Relaxed surfaces of BiInS3 (P21/m)

Miller indices refer to the conventional cell with roughly a = 6.6 Å, b = 3.9 Å, c = 9.9 Å, beta = 91.4°. A slab's termination, or an adsorbate's site, needn't be the most stable one. Unless it was free, the lattice is the bulk crystal's, which may come from another functional.

A (20-1) slab (8 Bi, 8 In and 24 S atoms), relaxed in r2SCAN+rVV10 with the first 16 atoms held:
40
Lattice="3.8913 0 0 0 20.3188 0 0 0 26.9163" pbc="T T F"
S 2.918 0.35 11.233
S 0.973 10.522 11.224
In 2.918 8.759 11.912
In 0.973 19.047 11.863
S 0.973 7.137 12.542
S 2.918 17.285 12.551
Bi 0.973 15.083 13.046
S 2.918 13.254 13.404
S 0.973 3.502 13.512
Bi 2.918 1.673 13.871
S 2.918 9.619 14.374
S 0.973 19.79 14.365
In 0.973 7.997 15.004
In 2.918 18.028 15.054
S 2.918 6.235 15.692
S 0.973 16.406 15.683
S 0.973 5.107 7.266
Bi 2.918 3.227 7.718
S 0.973 1.091 7.84
S 2.918 11.259 7.972
In 0.973 9.903 8.787
In 2.918 19.849 8.853
S 2.918 7.985 9.33
S 0.973 18.245 9.327
Bi 0.973 5.798 9.827
S 2.918 3.912 10.24
S 0.973 14.538 10.338
Bi 2.918 12.731 10.676
Bi 0.973 4.025 16.24
S 2.918 2.218 16.578
S 0.973 12.844 16.677
Bi 2.918 10.959 17.089
S 0.973 8.772 17.586
S 2.918 18.83 17.589
In 2.918 6.853 18.13
In 0.973 17.226 18.064
S 0.973 5.498 18.944
S 2.918 15.666 19.077
Bi 0.973 13.53 19.198
S 2.918 11.649 19.65

A (100) slab (6 Bi, 6 In and 18 S atoms), relaxed in r2SCAN+rVV10 with the first 12 atoms held:
30
Lattice="3.8913 0 0 0 9.7866 0 0 0 33.0866" pbc="T T F"
S 0.973 8.482 12.813
S 2.918 1.634 13.752
In 0.973 0.3 14.869
S 0.973 5.351 14.899
Bi 2.918 3.734 15.825
S 2.918 8.638 16.086
S 0.973 1.807 17
Bi 0.973 6.712 17.261
In 2.918 0.359 18.218
S 2.918 5.095 18.188
S 0.973 8.812 19.335
S 2.918 1.964 20.274
S 2.918 1.414 7.268
S 0.973 4.985 8.33
In 0.973 0.295 8.487
Bi 2.918 3.406 9.298
S 2.918 8.459 9.438
S 0.973 1.613 10.66
Bi 0.973 6.438 10.67
In 2.918 0.031 11.712
S 2.918 4.97 11.699
In 0.973 0.628 21.375
S 0.973 5.475 21.388
Bi 2.918 4.008 22.417
S 2.918 8.832 22.427
S 0.973 1.986 23.649
Bi 0.973 7.039 23.789
In 2.918 0.364 24.6
S 2.918 5.461 24.756
S 0.973 9.032 25.818

A (101) slab (6 Bi, 6 In and 18 S atoms), relaxed in r2SCAN+rVV10:
30
Lattice="3.8873 0 0 0 12.0248 0 0 0 29.5691" pbc="T T F"
S 2.915 6.995 7.269
S 0.972 3.428 7.813
In 2.915 8.888 8.777
S 2.915 11.368 8.9
Bi 0.972 5.842 8.987
Bi 2.915 2.634 9.52
S 0.972 8.529 10.329
In 0.972 11.177 10.685
S 2.915 4.847 10.769
S 0.972 1.553 11.58
S 2.915 10.647 12.476
In 2.915 1.022 13.445
S 0.972 7.006 13.412
S 2.915 3.392 14.468
Bi 0.972 9.554 14.472
S 0.972 0.411 15.101
Bi 2.915 6.274 15.097
In 0.972 2.781 16.124
S 2.915 8.823 16.157
S 0.972 5.181 17.093
S 2.915 2.25 17.989
S 0.972 10.981 18.8
In 2.915 4.651 18.884
S 2.915 7.299 19.24
Bi 0.972 1.17 20.049
Bi 2.915 9.986 20.583
S 0.972 4.46 20.669
In 0.972 6.941 20.792
S 2.915 0.375 21.756
S 0.972 8.833 22.3

A (20-1) slab (8 Bi, 8 In and 24 S atoms), relaxed in r2SCAN+rVV10 with the first 16 atoms held:
40
Lattice="3.8873 0 0 0 20.3403 0 0 0 26.9151" pbc="T T F"
S 2.915 0.338 11.237
S 0.972 10.524 11.231
In 2.915 8.757 11.911
In 0.972 19.056 11.864
S 0.972 7.134 12.538
S 2.915 17.289 12.544
Bi 0.972 15.086 13.042
S 2.915 13.261 13.404
S 0.972 3.482 13.511
Bi 2.915 1.657 13.873
S 2.915 9.609 14.377
S 0.972 19.795 14.372
In 0.972 7.986 15.005
In 2.915 18.028 15.051
S 2.915 6.219 15.684
S 0.972 16.405 15.678
S 0.972 5.1 7.265
Bi 2.915 3.219 7.722
S 0.972 1.083 7.843
S 2.915 11.264 7.978
In 0.972 9.906 8.793
In 2.915 19.862 8.854
S 2.915 7.986 9.328
S 0.972 18.257 9.326
Bi 0.972 5.796 9.826
S 2.915 3.91 10.243
S 0.972 14.539 10.332
Bi 2.915 12.733 10.674
Bi 0.972 4.01 16.241
S 2.915 2.204 16.583
S 0.972 12.833 16.672
Bi 2.915 10.947 17.089
S 0.972 8.757 17.587
S 2.915 18.827 17.589
In 2.915 6.837 18.122
In 0.972 17.221 18.061
S 0.972 5.479 18.937
S 2.915 15.66 19.072
Bi 0.972 13.524 19.193
S 2.915 11.643 19.65
